Relaxed structures: Amm2 KNbO3(010) on Fm-3m Mg2Ge(110)

4 cells of KNbO3(010) on 3 of Mg2Ge(110), with [100] along [1-1-2]; the film is strained by −2.1% and −3.7% in the plane and +2.3% along its normal. The learned potential PET-MAD placed the film on the substrate, for up to three pairs of terminations. DFT then relaxed up to 6 Å on each side of the interface, with the rest of the substrate held and the rest of the film rigid, and the same atoms of each slab alone.

The interface (30 Ge, 28 K, 60 Mg, 28 Nb and 84 O atoms), relaxed in r2SCAN+rVV10:
230
Lattice="4.4848 6.3425 0 -8.9696 6.3425 0 0 0 56" pbc="T T F"
Ge -2.241 3.172 7.038
Ge 2.244 3.172 7.038
Ge -2.241 9.514 7.038
Mg 0.001 1.714 7.131
Mg -4.484 4.628 7.134
Mg 0.001 4.628 7.134
Mg -4.484 8.056 7.131
Mg 0.001 8.056 7.131
Mg -4.484 10.97 7.134
Ge 0 0 9.254
Mg -2.242 1.612 9.285
Mg -2.241 4.732 9.284
Mg 2.244 4.732 9.284
Ge -4.485 6.343 9.254
Ge 0 6.343 9.254
Mg -6.727 7.954 9.285
Mg -2.242 7.954 9.285
Mg -2.241 11.074 9.284
Mg 0 1.586 11.551
Ge -2.242 3.171 11.551
Ge 2.242 3.171 11.551
Mg -4.485 4.757 11.551
Mg 0 4.757 11.551
Mg -4.485 7.928 11.551
Mg 0 7.928 11.551
Ge -2.242 9.514 11.551
Mg -4.485 11.099 11.551
Ge 0 0 13.794
Mg -2.242 1.586 13.794
Mg -6.727 4.757 13.794
Mg -2.242 4.757 13.794
Mg 2.242 4.757 13.794
Ge -4.485 6.343 13.794
Ge 0 6.343 13.794
Mg -6.727 7.928 13.794
Mg -2.242 7.928 13.794
Mg 0 1.586 16.036
Ge -2.242 3.171 16.036
Ge 2.242 3.171 16.036
Mg -4.485 4.757 16.036
Mg 0 4.757 16.036
Mg -4.485 7.928 16.036
Mg 0 7.928 16.036
Ge -2.242 9.514 16.036
Mg -4.485 11.099 16.036
Ge 0 0 18.279
Mg -2.242 1.586 18.279
Mg -6.727 4.757 18.279
Mg -2.242 4.757 18.279
Mg 2.242 4.757 18.279
Ge -4.485 6.343 18.279
Ge 0 6.343 18.279
Mg -6.727 7.928 18.279
Mg -2.242 7.928 18.279
Mg 0 1.586 20.521
Ge -2.242 3.171 20.521
Ge 2.242 3.171 20.521
Mg -4.485 4.757 20.521
Mg 0 4.757 20.521
Mg -4.485 7.928 20.521
Mg 0 7.928 20.521
Ge -2.242 9.514 20.521
Mg -4.485 11.099 20.521
Ge -4.493 6.33 22.746
Mg -6.694 7.948 22.749
Mg -2.239 4.749 22.763
Mg -6.698 4.752 22.754
Mg 2.203 4.772 22.777
Ge -0.013 6.34 22.785
Ge -8.955 6.358 22.763
Mg -2.262 7.903 22.763
Mg 2.224 7.935 22.776
Mg -4.484 10.995 24.844
Mg 0.045 1.719 24.942
Ge -2.247 3.204 24.972
Mg -4.414 4.724 25.011
Mg -4.58 7.824 25.047
Mg 0.005 7.897 25.046
Ge -2.269 9.421 25.02
Ge -6.696 9.553 25.039
Mg -0.038 4.788 25.124
Mg -6.811 5.066 26.76
Ge -0.061 0.209 27.075
Mg -2.368 1.703 27.176
Mg 2.336 4.889 27.196
Mg -2.295 7.747 27.196
Ge -4.576 6.216 27.275
Ge 0.05 6.278 27.394
Mg -2.21 4.724 27.564
Mg -6.465 8.223 27.606
O -2.277 3.023 28.624
O -8.055 7.401 28.566
O -6.164 9.964 28.592
O -2.231 7.931 29.122
K 0.258 3.624 29.939
O -2.052 5.249 29.946
O -4.161 11.465 29.982
K 2.435 6.785 30.187
Nb -1.077 6.949 30.181
O 0.262 8.398 30.244
K -1.911 10.069 30.297
Nb -3.031 3.56 30.369
Nb -7.65 6.804 30.41
K -4.234 6.769 30.398
O -6.344 8.217 30.401
Nb -5.367 9.968 30.358
O 0.154 1.199 31.588
O -1.9 2.868 31.625
O 2.515 4.441 31.556
O -4.202 4.451 31.594
O 0.253 5.922 31.564
O -4.113 9.169 31.582
O -6.538 5.894 31.675
O -1.932 7.477 31.776
O 0.314 3.551 33.039
O 2.489 6.784 33.029
Nb 1.225 5.28 33.099
O -4.244 6.782 33.085
K 0.222 8.382 33.145
O -1.919 9.9 33.095
Nb -0.913 2.054 33.244
Nb -5.411 5.224 33.203
K -2.027 5.221 33.166
K -6.479 8.398 33.196
Nb -3.154 8.4 33.196
K -4.279 11.536 33.214
O -2.002 2.82 34.538
O -6.5 5.979 34.543
O 0.217 5.984 34.501
O -4.232 9.164 34.536
O 0.231 1.232 34.589
O -4.233 4.419 34.599
O 2.488 4.415 34.593
O -2.017 7.577 34.627
K 0.229 3.626 36.055
Nb -3.198 3.711 36.056
O -1.918 5.13 36.054
K -4.256 6.798 36.055
K 2.471 6.798 36.055
Nb -7.683 6.882 36.056
Nb -0.956 6.882 36.056
O -6.403 8.301 36.054
O 0.324 8.301 36.054
K -2.014 9.969 36.055
Nb -5.441 10.053 36.056
O -4.16 11.473 36.054
O 0.282 1.181 37.499
O -1.962 2.772 37.524
O -4.203 4.352 37.499
O 2.525 4.352 37.499
O -6.447 5.943 37.524
O 0.281 5.943 37.524
O -1.96 7.523 37.499
O -4.204 9.114 37.524
Nb -0.956 2.125 38.963
O 0.324 3.544 38.961
K -2.014 5.212 38.962
Nb -5.441 5.296 38.963
Nb 1.286 5.296 38.963
O -4.16 6.716 38.961
O 2.567 6.716 38.961
K -6.498 8.383 38.962
K 0.229 8.383 38.962
Nb -3.198 8.467 38.963
O -1.918 9.887 38.961
K -4.256 11.555 38.962
O 0.281 1.186 40.43
O -1.96 2.766 40.406
O -4.204 4.357 40.43
O 2.523 4.357 40.43
O -6.445 5.938 40.406
O 0.282 5.938 40.406
O -1.962 7.529 40.43
O -4.203 9.109 40.406
K 0.229 3.626 41.869
Nb -3.198 3.711 41.87
O -1.918 5.13 41.868
K -4.256 6.798 41.869
K 2.471 6.798 41.869
Nb -7.683 6.882 41.87
Nb -0.956 6.882 41.87
O -6.403 8.301 41.868
O 0.324 8.301 41.868
K -2.014 9.969 41.869
Nb -5.441 10.053 41.87
O -4.16 11.473 41.868
O 0.282 1.181 43.313
O -1.962 2.772 43.337
O -4.203 4.352 43.313
O 2.525 4.352 43.313
O -6.447 5.943 43.337
O 0.281 5.943 43.337
O -1.96 7.523 43.313
O -4.204 9.114 43.337
O 0.322 3.535 44.747
K -2.006 5.187 44.743
O -4.163 6.707 44.747
O 2.565 6.707 44.747
K -6.491 8.359 44.743
K 0.236 8.359 44.743
O -1.92 9.878 44.747
K -4.248 11.53 44.743
Nb -0.982 2.076 44.778
Nb -5.467 5.248 44.778
Nb 1.26 5.248 44.778
Nb -3.225 8.419 44.778
O 0.323 1.159 46.158
O -4.162 4.33 46.158
O 2.565 4.33 46.158
O -1.92 7.501 46.158
O -1.868 2.706 46.291
O -6.352 5.878 46.291
O 0.375 5.878 46.291
O -4.11 9.049 46.291
Nb -3.265 3.697 47.616
Nb -7.75 6.868 47.616
Nb -1.023 6.869 47.616
Nb -5.508 10.04 47.616
O -1.8 5.038 47.753
O -6.284 8.21 47.753
O 0.443 8.21 47.753
O -4.042 11.381 47.753
K 0.25 3.588 47.969
K -4.234 6.759 47.969
K 2.493 6.759 47.969
K -1.992 9.93 47.969
O 0.283 1.188 48.964
O -4.202 4.359 48.964
O 2.525 4.359 48.964
O -1.96 7.53 48.964

The strained slab of Amm2 KNbO3(010) alone (28 K, 28 Nb and 84 O atoms), relaxed in r2SCAN+rVV10:
140
Lattice="4.4848 6.3425 0 -8.9696 6.3425 0 0 0 33.6" pbc="T T F"
O 0.271 1.204 6.816
O -4.214 4.376 6.816
O 2.511 4.373 6.816
O -1.974 7.543 6.816
K 0.254 3.592 7.808
K -4.231 6.763 7.81
K 2.496 6.764 7.797
K -1.989 9.935 7.796
O -1.794 5.041 7.987
O -6.279 8.212 7.988
O 0.447 8.213 7.985
O -4.038 11.384 7.985
Nb -3.266 3.703 8.149
Nb -7.751 6.874 8.149
Nb -1.024 6.874 8.149
Nb -5.509 10.045 8.149
O -1.857 2.704 9.451
O -6.342 5.875 9.451
O 0.388 5.878 9.451
O -4.097 9.049 9.451
O 0.338 1.154 9.623
O -4.147 4.325 9.623
O 2.58 4.326 9.623
O -1.905 7.497 9.623
Nb -0.98 2.089 10.98
O 0.314 3.549 11.007
K -2.015 5.202 11.023
Nb -5.464 5.26 10.98
Nb 1.263 5.261 10.98
O -4.171 6.72 11.007
O 2.557 6.72 11.009
K -6.499 8.373 11.023
Nb -3.221 8.432 10.98
K 0.228 8.373 11.023
O -1.927 9.891 11.009
K -4.257 11.544 11.023
O -2.005 2.808 12.381
O -6.49 5.979 12.381
O 0.237 5.979 12.381
O -4.247 9.15 12.381
O 0.249 1.217 12.484
O -4.236 4.388 12.484
O 2.491 4.387 12.484
O -1.994 7.558 12.484
K 0.221 3.627 13.893
Nb -3.206 3.711 13.894
O -1.926 5.131 13.891
K -4.264 6.798 13.893
K 2.464 6.798 13.893
Nb -7.691 6.882 13.894
Nb -0.964 6.882 13.894
O -6.41 8.302 13.891
O 0.317 8.302 13.891
K -2.021 9.97 13.893
Nb -5.448 10.054 13.894
O -4.168 11.473 13.891
O 0.275 1.181 15.336
O -4.21 4.353 15.336
O 2.517 4.353 15.336
O -1.968 7.524 15.336
O -1.969 2.772 15.361
O -6.454 5.944 15.361
O 0.273 5.944 15.361
O -4.212 9.115 15.361
Nb -0.964 2.126 16.801
O 0.317 3.545 16.798
K -2.021 5.213 16.8
Nb -5.448 5.297 16.801
Nb 1.279 5.297 16.801
O -4.168 6.716 16.798
O 2.559 6.716 16.798
K -6.506 8.384 16.8
K 0.221 8.384 16.8
Nb -3.206 8.468 16.801
O -1.925 9.887 16.798
K -4.264 11.555 16.8
O -1.968 2.767 18.243
O -6.453 5.938 18.243
O 0.275 5.938 18.243
O -4.21 9.109 18.243
O 0.273 1.187 18.268
O -4.212 4.358 18.268
O 2.515 4.358 18.268
O -1.969 7.529 18.268
K 0.221 3.627 19.707
Nb -3.206 3.711 19.708
O -1.926 5.131 19.705
K -4.264 6.798 19.707
K 2.464 6.798 19.707
Nb -7.691 6.882 19.708
Nb -0.964 6.882 19.708
O -6.41 8.302 19.705
O 0.317 8.302 19.705
K -2.021 9.97 19.707
Nb -5.448 10.054 19.708
O -4.168 11.473 19.705
O 0.275 1.181 21.15
O -1.969 2.772 21.175
O -4.21 4.353 21.15
O 2.517 4.353 21.15
O -6.454 5.944 21.175
O 0.273 5.944 21.175
O -1.968 7.524 21.15
O -4.212 9.115 21.175
Nb -0.99 2.077 22.615
O 0.315 3.536 22.584
Nb -5.475 5.248 22.615
K -2.014 5.188 22.581
Nb 1.252 5.248 22.615
O -4.17 6.707 22.584
O 2.557 6.707 22.584
K -6.498 8.359 22.581
Nb -3.232 8.42 22.615
K 0.229 8.359 22.581
O -1.928 9.879 22.584
K -4.256 11.531 22.581
O 0.315 1.16 23.995
O -4.17 4.331 23.995
O 2.558 4.331 23.995
O -1.927 7.502 23.995
O -1.875 2.707 24.129
O -6.36 5.878 24.129
O 0.367 5.878 24.129
O -4.117 9.05 24.129
Nb -3.273 3.698 25.453
Nb -7.758 6.869 25.453
Nb -1.03 6.869 25.453
Nb -5.515 10.04 25.453
O -1.807 5.039 25.591
O -6.292 8.21 25.591
O 0.435 8.21 25.591
O -4.05 11.382 25.591
K 0.243 3.588 25.806
K -4.242 6.76 25.806
K 2.485 6.76 25.806
K -2 9.931 25.806
O 0.275 1.188 26.802
O -4.21 4.36 26.802
O 2.518 4.36 26.802
O -1.967 7.531 26.802
